Relaxed structures from a DFT study of Mn on Ga's site at the P core of the 30° Shockley partial in GaP (F-43m)

They can include metastable forms and reference structures, such as a clean host or a free molecule. Learned potentials proposed many of the starting structures, and made any amorphous part.

The defect in the dipole's cell (Ga287MnP288, net moment 4 μB), relaxed in r2SCAN:
576
Lattice="20.6184 -18.908 0.9328 19.5518 18.908 -0.8187 0 0 15.4207" pbc="T T T"
P 12.015 9.05 -0.348
Ga 27.62 9.835 -0.274
P 16.529 5.893 -0.176
Ga 25.434 6.678 -0.194
P 18.737 9.032 -0.158
P 25.409 9.032 -0.199
Ga 14.26 9.822 -0.228
Ga 20.963 9.815 -0.151
P 14.287 12.19 -0.205
P 21.066 2.742 -0.063
Ga 16.581 3.532 -0.111
Ga 23.278 3.532 -0.088
P 23.219 5.889 -0.142
Ga 18.757 6.672 -0.144
P 20.968 12.175 -0.119
Ga 16.53 12.968 -0.131
Ga 23.189 12.961 -0.145
P 23.214 15.319 -0.074
Ga 14.604 0.374 0.042
P 16.593 15.331 -0.05
Ga 18.837 16.132 -0.022
P 18.965 -0.399 0.071
Ga 21.177 0.384 0.053
P 16.883 -3.542 0.211
Ga 25.831 -2.749 0.237
P 12.466 -0.439 0.152
Ga 12.495 -2.78 0.28
P 28.168 -6.669 0.389
P 30.424 -3.452 0.392
Ga 10.318 -6.046 0.455
Ga 30.407 -5.846 0.481
P 10.351 -3.738 0.462
P 8.071 -6.736 0.573
Ga 5.868 -2.784 0.691
Ga 32.694 -2.735 0.81
P 5.896 -0.41 0.815
Ga 3.755 0.424 0.92
P 39.642 -0.407 1.055
Ga 37.444 0.399 1.109
P 4.058 2.772 1.149
P 32.909 -0.374 1.191
Ga 6.336 3.533 1.217
P 6.387 5.9 1.316
Ga 33.195 3.626 1.427
P 33.207 5.966 1.472
Ga 8.642 6.662 1.496
P 9.234 -0.595 1.627
P 10.945 2.754 1.566
P 30.973 2.914 1.622
Ga 28.755 6.735 1.612
P 28.744 9.077 1.633
Ga 10.894 9.853 1.557
Ga 13.17 3.53 1.712
P 13.164 5.901 1.652
P 26.556 5.908 1.727
Ga 15.396 6.68 1.736
P 15.387 9.044 1.714
Ga 24.295 9.813 1.737
P 17.715 2.743 1.84
P 24.4 2.748 1.844
Ga 26.6 3.551 1.777
P 19.879 5.886 1.792
Ga 22.1 6.671 1.785
P 22.076 9.028 1.773
Ga 17.621 9.821 1.767
P 17.638 12.183 1.799
P 24.293 12.167 1.765
Ga 19.869 12.969 1.819
P 28.921 -0.392 1.947
Ga 24.534 0.392 1.947
Ga 19.935 3.527 1.852
P 19.92 15.331 1.898
Ga 22.149 16.13 1.881
P 15.637 -0.4 2.04
P 22.327 -0.404 1.981
Ga 17.843 0.386 1.997
Ga 30.979 0.639 2.031
P 18.015 -16.141 2.113
Ga 20.242 -15.343 2.083
P 20.235 -3.543 2.112
Ga 15.767 -2.754 2.139
Ga 22.456 -2.761 2.115
Mn 11.343 0.436 2.073
P 20.3 -12.982 2.161
Ga 15.874 -12.173 2.217
Ga 22.534 -12.198 2.173
P 15.872 -9.822 2.245
P 22.553 -9.834 2.202
Ga 24.79 -9.054 2.246
Ga 18.093 -9.039 2.203
P 18.069 -6.684 2.19
P 24.782 -6.688 2.223
Ga 20.291 -5.901 2.175
P 13.565 -3.557 2.234
P 26.98 -3.533 2.206
Ga 13.612 -5.908 2.267
Ga 27.017 -5.9 2.292
Ga 9.189 -2.863 2.305
Ga 29.219 -2.735 2.26
P 29.277 -9.861 2.391
Ga 11.419 -9.066 2.371
P 11.405 -6.722 2.402
P 31.533 -6.671 2.443
Ga 6.955 -5.958 2.514
Ga 33.786 -5.923 2.646
P 6.976 -3.613 2.564
Ga 7.238 0.364 2.61
P 33.839 -3.555 2.724
Ga 36.106 -2.782 2.818
P 2.732 -0.408 2.857
Ga 0.538 0.403 2.913
P 36.33 -0.418 3.018
Ga 34.154 0.396 3.094
P 7.5 2.696 3.127
P 34.26 2.771 3.316
Ga 9.785 3.448 3.441
Ga 32.1 6.73 3.421
Ga 29.858 3.703 3.549
P 9.767 5.846 3.461
P 29.86 6.021 3.54
P 12.014 9.042 3.511
Ga 12.009 6.658 3.554
Ga 14.255 9.823 3.63
Ga 27.63 9.838 3.578
P 14.328 2.727 3.686
P 27.71 2.772 3.706
Ga 16.562 3.517 3.743
P 16.521 5.883 3.678
P 23.224 5.892 3.711
Ga 18.751 6.667 3.712
Ga 25.438 6.687 3.659
P 18.738 9.03 3.696
P 25.414 9.041 3.655
Ga 20.965 9.817 3.704
P 14.278 12.195 3.655
P 20.979 12.179 3.735
Ga 16.521 12.968 3.728
Ga 23.205 12.97 3.709
P 21.069 2.743 3.788
Ga 23.278 3.534 3.765
P 16.576 15.331 3.815
P 23.259 15.334 3.779
Ga 18.817 16.129 3.837
P 19.002 -0.403 3.914
P 25.61 -0.406 3.914
Ga 21.204 0.386 3.896
Ga 27.788 0.405 3.855
P 21.334 -16.139 4.006
Ga 23.577 -15.343 4.018
Ga 19.11 -2.759 4.031
Ga 14.446 0.368 3.952
Ga 16.924 -15.339 4.059
P 16.967 -12.979 4.13
P 23.643 -12.982 4.103
Ga 19.192 -12.191 4.097
P 19.202 -9.831 4.127
Ga 21.431 -9.048 4.126
P 21.413 -6.688 4.111
Ga 16.952 -5.904 4.12
Ga 23.644 -5.909 4.135
P 16.9 -3.549 4.061
P 23.59 -3.549 4.065
Ga 25.818 -2.759 4.1
P 12.242 -0.467 4.108
Ga 25.889 -12.206 4.166
P 25.916 -9.836 4.187
Ga 14.761 -9.046 4.184
P 14.738 -6.697 4.178
P 28.168 -6.67 4.246
Ga 12.456 -2.779 4.179
P 12.546 -9.841 4.267
Ga 28.159 -9.051 4.293
Ga 10.26 -5.891 4.317
Ga 30.411 -5.857 4.339
P 10.225 -3.511 4.326
P 30.435 -3.464 4.252
P 8.062 -6.72 4.427
Ga 5.941 -2.79 4.536
P 6.192 -0.424 4.625
Ga 32.717 -2.759 4.65
Ga 3.95 0.394 4.745
P 39.574 -0.409 4.925
Ga 30.966 0.637 4.931
P 33.018 -0.41 5.008
Ga 37.379 0.402 4.99
P 4.093 2.758 4.996
Ga 6.357 3.523 5.047
P 6.396 5.894 5.16
Ga 33.199 3.622 5.268
P 33.207 5.963 5.33
Ga 8.644 6.665 5.346
P 30.984 2.899 5.427
Ga 10.894 9.853 5.413
P 10.942 2.653 5.488
P 13.146 5.868 5.512
Ga 28.749 6.742 5.493
P 28.741 9.081 5.495
Ga 13.183 3.493 5.585
Ga 26.588 3.557 5.628
P 19.882 5.887 5.646
P 26.55 5.912 5.583
Ga 15.386 6.661 5.589
Ga 22.103 6.67 5.638
P 15.38 9.029 5.567
P 22.076 9.028 5.628
Ga 17.617 9.812 5.62
Ga 24.296 9.81 5.593
P 24.29 12.164 5.626
P 17.721 2.743 5.688
P 24.391 2.748 5.701
Ga 19.94 3.528 5.703
P 17.638 12.176 5.65
Ga 19.87 12.967 5.669
P 19.925 15.329 5.742
Ga 22.154 16.135 5.72
P 15.684 -0.41 5.842
P 22.301 -0.407 5.849
P 29.022 -0.363 5.761
Ga 17.879 0.387 5.822
Ga 24.498 0.391 5.827
Ga 20.231 -15.341 5.943
P 18.001 -16.14 5.975
P 20.294 -12.981 6.018
Ga 22.528 -12.192 6.029
Ga 20.289 -5.904 6.033
P 20.231 -3.546 5.973
Ga 15.782 -2.765 5.983
Ga 22.451 -2.763 5.974
Ga 15.874 -12.175 6.073
P 15.87 -9.823 6.105
P 22.551 -9.83 6.057
Ga 24.789 -9.05 6.103
Ga 18.092 -9.042 6.061
P 18.067 -6.686 6.05
P 24.784 -6.684 6.078
Ga 13.624 -5.937 6.117
Ga 27.022 -5.893 6.148
P 13.588 -3.593 6.072
P 26.99 -3.523 6.06
Ga 29.231 -2.712 6.108
Ga 11.215 0.34 6.067
P 29.278 -9.861 6.247
Ga 11.418 -9.073 6.195
P 11.408 -6.73 6.192
P 31.53 -6.671 6.304
Ga 6.953 -5.968 6.379
Ga 9.168 -2.886 6.375
Ga 33.779 -5.911 6.509
P 6.955 -3.623 6.457
P 33.822 -3.54 6.601
P 2.763 -0.402 6.644
Ga 36.086 -2.768 6.682
Ga 0.561 0.403 6.717
Ga 7.096 0.401 6.678
P 36.241 -0.4 6.9
Ga 34.034 0.436 7.026
P 7.465 2.734 7.005
P 9.171 -0.597 7.072
P 34.232 2.793 7.185
Ga 9.766 3.453 7.33
P 9.765 5.842 7.311
Ga 32.09 6.734 7.28
Ga 29.873 3.606 7.405
P 29.872 5.957 7.387
Ga 12.008 6.658 7.411
P 12.014 9.04 7.365
Ga 27.62 9.833 7.437
P 16.53 5.892 7.533
Ga 25.433 6.678 7.52
P 25.409 9.033 7.512
Ga 14.257 9.82 7.482
P 14.283 12.19 7.505
P 14.37 2.735 7.55
P 21.065 2.741 7.646
P 27.699 2.778 7.552
Ga 16.592 3.533 7.598
Ga 23.277 3.532 7.626
P 23.219 5.889 7.568
Ga 18.759 6.671 7.567
P 18.737 9.032 7.552
Ga 20.964 9.815 7.56
P 20.969 12.175 7.591
Ga 16.527 12.969 7.578
Ga 23.19 12.96 7.566
P 23.214 15.319 7.636
P 25.654 -0.396 7.743
Ga 27.852 0.43 7.665
P 16.589 15.332 7.658
Ga 18.833 16.132 7.685
P 18.974 -0.402 7.782
Ga 14.634 0.389 7.772
Ga 21.182 0.384 7.764
P 21.342 -16.14 7.851
Ga 16.907 -15.34 7.92
Ga 23.586 -15.346 7.86
P 23.645 -12.985 7.95
P 16.89 -3.547 7.923
P 23.595 -3.545 7.918
Ga 19.103 -2.759 7.889
P 12.482 -0.447 7.895
P 16.962 -12.981 7.987
Ga 19.188 -12.193 7.954
Ga 25.892 -12.215 8.014
P 19.203 -9.833 7.983
P 25.916 -9.842 8.04
Ga 14.753 -9.051 8.045
Ga 21.431 -9.049 7.983
P 14.73 -6.7 8.045
P 21.416 -6.688 7.965
Ga 16.946 -5.904 7.978
Ga 23.646 -5.906 7.99
Ga 12.502 -2.811 8.004
Ga 25.821 -2.75 7.95
P 12.527 -9.823 8.123
Ga 28.158 -9.053 8.148
P 28.165 -6.672 8.103
P 30.425 -3.456 8.11
Ga 10.32 -6.056 8.164
Ga 30.406 -5.847 8.195
P 10.35 -3.744 8.172
P 8.072 -6.737 8.283
Ga 5.869 -2.79 8.398
Ga 32.693 -2.705 8.529
P 5.911 -0.413 8.528
Ga 3.763 0.421 8.632
P 39.629 -0.406 8.756
Ga 37.426 0.399 8.812
P 32.857 -0.354 8.919
P 4.062 2.771 8.861
Ga 6.337 3.537 8.924
P 6.386 5.902 9.026
Ga 33.163 3.614 9.149
P 33.201 5.958 9.186
Ga 8.642 6.655 9.205
P 9.217 -0.605 9.335
P 10.983 2.692 9.331
P 30.953 2.888 9.324
Ga 28.754 6.736 9.326
P 28.744 9.078 9.344
Ga 10.893 9.852 9.267
Ga 13.212 3.521 9.439
P 13.159 5.887 9.365
P 26.557 5.906 9.438
Ga 15.396 6.672 9.446
P 15.383 9.038 9.423
Ga 24.298 9.814 9.449
Ga 26.605 3.547 9.5
P 19.882 5.887 9.503
Ga 22.103 6.672 9.497
P 22.078 9.03 9.484
Ga 17.619 9.818 9.476
P 17.635 12.182 9.508
P 24.295 12.17 9.476
Ga 19.867 12.969 9.528
P 28.887 -0.392 9.615
P 17.723 2.744 9.552
P 24.402 2.748 9.556
Ga 19.943 3.528 9.564
P 19.917 15.331 9.606
Ga 22.146 16.13 9.59
P 22.326 -0.405 9.693
Ga 11.31 0.37 9.73
Ga 17.866 0.389 9.71
Ga 24.53 0.39 9.663
P 18.008 -16.142 9.823
Ga 20.236 -15.345 9.792
P 20.237 -3.546 9.824
Ga 22.457 -2.762 9.827
P 15.659 -0.402 9.754
P 20.296 -12.984 9.871
Ga 15.868 -12.181 9.931
Ga 22.53 -12.199 9.882
P 22.55 -9.836 9.912
Ga 18.092 -9.044 9.914
P 18.071 -6.688 9.901
P 24.777 -6.691 9.932
Ga 20.293 -5.904 9.886
P 13.577 -3.565 9.949
P 26.97 -3.536 9.916
Ga 15.781 -2.759 9.851
Ga 30.939 0.63 9.947
P 15.872 -9.83 9.958
Ga 24.786 -9.056 9.955
Ga 13.617 -5.921 9.982
Ga 27.011 -5.899 10.002
Ga 9.196 -2.891 10.025
Ga 29.2 -2.716 9.959
P 29.278 -9.867 10.1
Ga 11.42 -9.07 10.083
P 11.407 -6.724 10.113
P 31.532 -6.671 10.154
Ga 6.959 -5.958 10.225
P 6.976 -3.609 10.275
Ga 7.216 0.388 10.34
Ga 33.784 -5.916 10.356
P 33.838 -3.55 10.435
Ga 36.105 -2.779 10.528
P 2.728 -0.408 10.562
Ga 0.531 0.403 10.615
P 36.334 -0.419 10.725
Ga 34.148 0.369 10.814
P 7.5 2.709 10.842
P 34.249 2.757 11.027
Ga 32.098 6.73 11.133
Ga 9.786 3.438 11.191
P 9.772 5.834 11.165
P 12.014 9.041 11.22
Ga 29.881 3.703 11.262
P 29.859 6.023 11.252
Ga 12.011 6.657 11.269
Ga 14.256 9.822 11.339
Ga 27.632 9.838 11.29
P 14.347 2.738 11.412
P 27.727 2.76 11.416
P 16.525 5.887 11.39
P 23.228 5.892 11.423
Ga 18.755 6.67 11.423
Ga 25.443 6.686 11.372
P 18.738 9.032 11.406
P 25.417 9.042 11.366
Ga 20.966 9.819 11.414
P 14.278 12.193 11.363
P 20.979 12.181 11.444
Ga 16.521 12.968 11.438
Ga 23.205 12.971 11.42
P 21.075 2.744 11.502
Ga 16.582 3.524 11.459
Ga 23.285 3.533 11.479
P 16.576 15.331 11.524
P 23.257 15.335 11.488
Ga 18.816 16.129 11.546
P 19.016 -0.403 11.628
P 25.608 -0.405 11.628
Ga 14.472 0.385 11.65
Ga 21.218 0.388 11.612
Ga 27.798 0.379 11.558
P 21.332 -16.139 11.713
Ga 23.574 -15.343 11.726
Ga 19.117 -2.76 11.743
Ga 16.907 -15.345 11.769
P 16.965 -12.983 11.841
P 23.641 -12.981 11.812
Ga 19.188 -12.194 11.808
P 19.202 -9.833 11.839
Ga 21.43 -9.049 11.837
P 21.413 -6.689 11.822
Ga 16.957 -5.906 11.83
Ga 23.643 -5.91 11.846
P 16.907 -3.551 11.774
P 23.588 -3.55 11.777
Ga 25.814 -2.756 11.811
P 12.228 -0.413 11.767
Ga 25.885 -12.203 11.875
P 25.915 -9.833 11.895
Ga 14.763 -9.05 11.895
P 14.744 -6.701 11.89
Ga 12.444 -2.765 11.863
P 12.548 -9.841 11.979
Ga 28.158 -9.043 11.997
P 28.17 -6.663 11.951
Ga 10.264 -5.895 12.03
Ga 30.411 -5.837 12.043
P 10.224 -3.509 12.045
P 30.44 -3.445 11.953
P 8.064 -6.718 12.139
Ga 5.939 -2.788 12.25
P 6.182 -0.42 12.341
Ga 32.731 -2.738 12.368
Ga 31.01 0.627 12.439
Ga 3.939 0.396 12.455
P 39.578 -0.409 12.632
Ga 37.385 0.401 12.695
P 4.088 2.76 12.705
P 33.06 -0.412 12.76
Ga 6.35 3.529 12.769
P 6.394 5.9 12.867
Ga 33.19 3.62 12.976
P 33.211 5.963 13.039
Ga 8.64 6.678 13.045
P 30.994 2.871 13.135
Ga 10.893 9.861 13.12
P 10.935 2.671 13.215
P 13.147 5.872 13.226
Ga 28.753 6.741 13.203
P 28.743 9.082 13.208
Ga 13.185 3.497 13.309
Ga 26.603 3.549 13.329
P 26.555 5.908 13.294
Ga 15.387 6.663 13.302
Ga 22.104 6.671 13.348
P 15.381 9.031 13.277
P 22.076 9.028 13.338
Ga 17.617 9.813 13.331
Ga 24.296 9.811 13.304
P 24.289 12.164 13.336
P 17.726 2.746 13.404
P 24.401 2.748 13.415
Ga 19.944 3.529 13.416
P 19.883 5.888 13.357
P 17.638 12.177 13.36
Ga 19.87 12.967 13.38
Ga 22.153 16.136 13.432
P 15.685 -0.407 13.54
P 29.075 -0.34 13.457
Ga 17.88 0.389 13.524
Ga 24.515 0.391 13.545
P 19.924 15.33 13.452
P 22.313 -0.405 13.569
P 18 -16.14 13.681
Ga 20.228 -15.341 13.651
P 20.295 -12.98 13.727
Ga 22.528 -12.191 13.739
Ga 20.291 -5.902 13.745
P 20.234 -3.544 13.686
Ga 15.778 -2.762 13.687
Ga 22.454 -2.762 13.686
Ga 15.875 -12.174 13.783
P 15.873 -9.822 13.817
P 22.552 -9.829 13.768
Ga 18.093 -9.04 13.772
Ga 24.79 -9.049 13.813
P 18.069 -6.684 13.762
P 24.787 -6.682 13.788
Ga 13.621 -5.923 13.815
P 13.579 -3.574 13.763
P 26.996 -3.519 13.766
Ga 29.231 -2.682 13.801
Ga 11.179 0.357 13.787
P 29.277 -9.851 13.946
Ga 11.42 -9.07 13.905
P 11.409 -6.727 13.905
Ga 27.024 -5.888 13.854
P 31.531 -6.664 14.008
Ga 6.952 -5.968 14.092
Ga 9.159 -2.878 14.095
Ga 33.783 -5.915 14.219
P 6.95 -3.625 14.169
P 33.831 -3.548 14.309
Ga 36.093 -2.769 14.394
P 2.757 -0.401 14.354
Ga 0.558 0.404 14.426
Ga 7.09 0.408 14.394
P 36.28 -0.403 14.622
Ga 34.084 0.434 14.712
P 7.464 2.744 14.713
P 9.15 -0.6 14.785
P 34.244 2.792 14.889
Ga 9.758 3.508 15.049
P 9.755 5.882 15.004
Ga 32.094 6.739 14.983
Ga 29.891 3.602 15.083
P 29.879 5.955 15.1
Ga 12.007 6.67 15.123
P 14.364 2.732 15.263
P 27.714 2.779 15.265
Ga 27.899 0.433 15.351
P 25.689 -0.392 15.465
P 21.341 -16.138 15.56
Ga 16.915 -15.338 15.629
Ga 23.583 -15.345 15.571
P 23.602 -3.542 15.63
Ga 19.098 -2.756 15.598
P 16.967 -12.978 15.697
P 23.646 -12.983 15.659
Ga 19.191 -12.191 15.665
Ga 25.894 -12.213 15.726
P 19.206 -9.83 15.694
P 25.918 -9.84 15.75
Ga 21.434 -9.046 15.694
P 14.725 -6.688 15.748
P 21.42 -6.685 15.677
Ga 16.942 -5.898 15.687
Ga 23.65 -5.903 15.7
P 12.529 -9.819 15.833
Ga 14.751 -9.041 15.751
Ga 28.16 -9.051 15.856
